Relaxed surfaces of TiNbN2 (P63/mmc)

Miller indices refer to the conventional cell with roughly a = 3.0 Å, c = 10.6 Å. A slab's termination, or an adsorbate's site, needn't be the most stable one. Unless it was free, the lattice is the bulk crystal's, which may come from another functional.

A (10-10) slab (16 N, 8 Nb and 8 Ti atoms, net moment 0.6 μB), relaxed in r2SCAN:
32
Lattice="2.9901 0 0 0 10.4248 0 0 0 26.0011" pbc="T T F"
Nb 1.495 2.606 7.618
N 0 1.225 8.29
N 0 3.988 8.29
Ti 1.495 0.073 9.235
Ti 1.495 5.139 9.235
N 0 6.413 9.919
N 0 9.224 9.919
Nb 0 2.606 10.068
Nb 1.495 7.819 10.714
N 1.495 1.226 10.873
N 1.495 3.986 10.873
Ti 0 5.237 11.748
Ti 0 10.4 11.748
N 1.495 6.47 12.529
N 1.495 9.167 12.529
Nb 1.495 2.606 12.655
Nb 0 7.819 13.346
N 0 1.258 13.472
N 0 3.954 13.472
Ti 1.495 0.024 14.253
Ti 1.495 5.188 14.253
N 0 6.438 15.128
N 0 9.199 15.128
Nb 0 2.606 15.287
Nb 1.495 7.819 15.933
N 1.495 1.201 16.082
N 1.495 4.011 16.082
Ti 0 5.285 16.766
Ti 0 10.352 16.766
N 1.495 6.437 17.711
N 1.495 9.2 17.711
Nb 0 7.819 18.383

A (10-11) slab (20 N, 10 Nb and 10 Ti atoms), relaxed in r2SCAN with the first 16 atoms held:
40
Lattice="2.9901 0 0 1.495 10.7415 0 0 0 28.2719" pbc="T T F"
Nb 1.495 6.548 11.997
Ti 2.99 3.81 12.207
Nb 1.495 1.073 12.416
N 1.495 10.277 12.924
N 1.495 4.802 13.343
Ti 2.99 8.869 13.463
N 2.99 2.194 13.584
N 1.495 7.461 14.003
Nb 2.99 5.923 14.51
Ti 1.495 3.186 14.72
Nb 2.99 0.448 14.929
N 2.99 9.652 15.437
N 2.99 4.178 15.856
Ti 1.495 8.245 15.976
N 1.495 1.57 16.097
N 2.99 6.837 16.516
Nb 1.495 2.29 7.574
N 2.99 0.771 7.911
N 2.99 3.478 8.535
Ti 2.99 10.137 8.542
N 1.495 8.729 8.825
Ti 1.495 4.454 9.607
Nb 2.99 7.321 9.57
Nb 2.99 1.717 9.95
N 1.495 0.159 10.406
N 2.99 5.451 10.79
Ti 1.495 9.45 10.903
N 1.495 2.882 11.059
N 2.99 8.08 11.537
Nb 1.495 5.292 16.985
Ti 2.99 2.519 17.229
Nb 2.99 10.512 17.508
N 1.495 8.967 17.999
N 1.495 3.554 18.295
Ti 2.99 7.558 18.395
N 2.99 0.958 18.576
N 1.495 6.216 19.064
Nb 2.99 4.651 19.404
Ti 1.495 2.155 19.737
N 2.99 2.954 20.615

A (10-13) slab (40 N, 20 Nb and 20 Ti atoms, net moment 1.9 μB), relaxed in r2SCAN:
80
Lattice="5.9802 0 0 1.495 13.0009 0 0 0 25.1618" pbc="T T F"
Ti 5.981 4.219 7.684
N 5.98 2.266 8.081
N 2.99 2.042 8.193
N 2.99 8.544 8.191
N 5.98 8.566 8.187
Nb 1.479 7.001 8.436
Nb 4.5 6.996 8.435
N 2.986 11.492 8.44
N 5.983 11.491 8.445
Ti 4.484 9.939 8.489
Ti 1.494 9.971 8.493
Nb 2.99 0.032 8.722
Nb 5.979 0.122 8.716
N 1.46 4.725 8.822
N 4.519 4.724 8.822
Ti 1.562 2.606 9.286
Ti 4.418 2.606 9.285
N 1.489 0.64 10.15
N 4.491 0.641 10.153
Nb 2.99 5.194 10.295
Nb 5.98 5.231 10.386
Ti 2.99 8.327 10.388
Ti 5.98 8.329 10.359
N 1.502 6.828 10.525
N 4.478 6.828 10.525
N 1.494 9.894 10.5
N 4.485 9.891 10.5
Nb 2.986 11.508 10.693
Nb 5.983 11.508 10.694
N 2.99 3.105 10.882
N 5.98 3.108 10.93
Ti 2.988 1.133 11.516
Ti 5.982 1.156 11.519
N 1.495 12.087 12.207
N 4.485 12.083 12.206
Nb 1.498 3.7 12.42
Nb 4.483 3.7 12.42
N 2.99 5.289 12.543
N 5.98 5.282 12.581
Ti 1.495 6.812 12.581
Ti 4.485 6.812 12.581
N 2.99 8.342 12.581
N 5.98 8.335 12.619
Nb 1.493 9.923 12.742
Nb 4.487 9.923 12.742
N 1.496 1.537 12.955
N 4.485 1.54 12.956
Ti 2.988 12.468 13.643
Ti 5.982 12.491 13.646
N 2.99 10.515 14.232
N 5.98 10.519 14.28
Nb 2.987 2.116 14.467
Nb 5.985 2.115 14.469
N 1.488 6.795 14.637
N 4.492 6.796 14.637
N 1.496 3.729 14.662
N 4.485 3.732 14.662
Ti 2.99 5.294 14.803
Ti 5.98 5.296 14.774
Nb 2.99 8.393 14.776
Nb 5.98 8.43 14.867
N 1.501 12.983 15.012
N 4.479 12.982 15.009
Ti 1.428 11.018 15.876
Ti 4.552 11.018 15.877
N 1.53 8.898 16.34
N 4.451 8.9 16.34
Nb 1.496 0.5 16.446
Nb 4.485 0.591 16.44
N 2.987 2.133 16.717
N 5.984 2.131 16.722
Ti 1.496 3.653 16.668
Ti 4.486 3.685 16.672
Nb 1.511 6.623 16.726
Nb 4.47 6.628 16.727
N 2.991 5.058 16.975
N 5.981 5.08 16.971
N 5.981 11.582 16.969
N 2.99 11.358 17.08
Ti 2.99 9.404 17.478

A (20-21) slab (32 N, 16 Nb and 16 Ti atoms, net moment 0.4 μB), relaxed in r2SCAN with the first 28 atoms held:
64
Lattice="2.9901 0 0 1.495 21.0097 0 0 0 26.8174" pbc="T T F"
Nb 2.99 12.506 11.245
Ti 1.495 20.371 11.352
Nb 1.495 7.227 11.459
N 2.99 16.319 11.718
N 1.495 11.04 11.932
Ti 2.99 4.534 11.994
N 2.99 19.038 12.056
N 1.495 13.759 12.27
Nb 1.495 1.842 12.529
Ti 2.99 9.707 12.637
Nb 1.495 17.572 12.744
N 1.495 5.655 13.003
N 2.99 0.376 13.217
N 1.495 8.374 13.341
Ti 2.99 14.88 13.279
N 2.99 3.095 13.555
Nb 1.495 12.187 13.814
Ti 2.99 20.052 13.921
Nb 2.99 6.908 14.028
N 1.495 16 14.288
N 2.99 10.721 14.502
Ti 1.495 4.215 14.564
N 1.495 18.719 14.626
N 2.99 13.44 14.84
Nb 2.99 1.522 15.099
Ti 1.495 9.388 15.206
Nb 2.99 17.253 15.313
N 2.99 5.336 15.573
Nb 1.495 2.464 7.587
N 2.99 0.997 8.086
N 2.99 3.759 8.426
Nb 1.495 12.792 8.842
Ti 2.99 20.712 8.883
N 2.99 11.318 9.35
N 1.495 19.351 9.366
Ti 1.495 4.794 9.513
N 2.99 14.09 9.666
Nb 2.99 2.159 9.999
Ti 1.495 10.053 10.175
Nb 2.99 18.014 10.24
N 2.99 5.942 10.404
N 1.495 0.692 10.641
Ti 1.495 15.193 10.632
N 2.99 8.725 10.754
N 1.495 3.428 10.979
N 1.495 0.004 15.795
N 2.99 8.066 15.922
Ti 1.495 14.517 15.852
N 1.495 2.802 16.151
Ti 1.495 19.676 16.405
Nb 2.99 11.846 16.458
Nb 1.495 6.594 16.56
N 2.99 15.68 16.798
Ti 2.99 3.957 17.036
N 1.495 10.368 17.126
N 2.99 18.433 17.246
N 1.495 13.143 17.383
Ti 2.99 9.019 17.686
Nb 1.495 16.913 17.774
N 1.495 4.988 18.133
Ti 2.99 14.468 18.397
N 1.495 7.751 18.484
Nb 2.99 6.288 18.97
N 1.495 15.362 19.173
